Relaxed structures from a DFT study of gaseous BClI2; name: chlorodiiodoborane

They can include metastable forms and fragments. An ion may have rearranged or come apart. Learned potentials proposed many of the starting structures.

The neutral form of BClI2 (1 B, 1 Cl and 2 I atoms, singlet), relaxed in ωB97X-D3(BJ):
4
pbc="F F F"
B 0.02 0.054 -0.074
Cl 0.382 1.077 -1.423
I 1.469 -0.279 1.414
I -1.871 -0.852 0.083

The cation of BClI2 (1 B, 1 Cl and 2 I atoms, charge +1, doublet), relaxed in ωB97X-D3(BJ):
4
pbc="F F F"
B 0.057 0.171 -0.226
Cl 0.389 1.154 -1.536
I 1.233 -0.426 1.428
I -1.68 -0.899 0.333

The anion of BClI2 (1 B, 1 Cl and 2 I atoms, charge -1, doublet), relaxed in ωB97X-D3(BJ):
4
pbc="F F F"
B 0.372 -0.223 0.08
Cl 0.999 0.418 -1.503
I 0.007 1.371 1.58
I -1.378 -1.566 -0.157
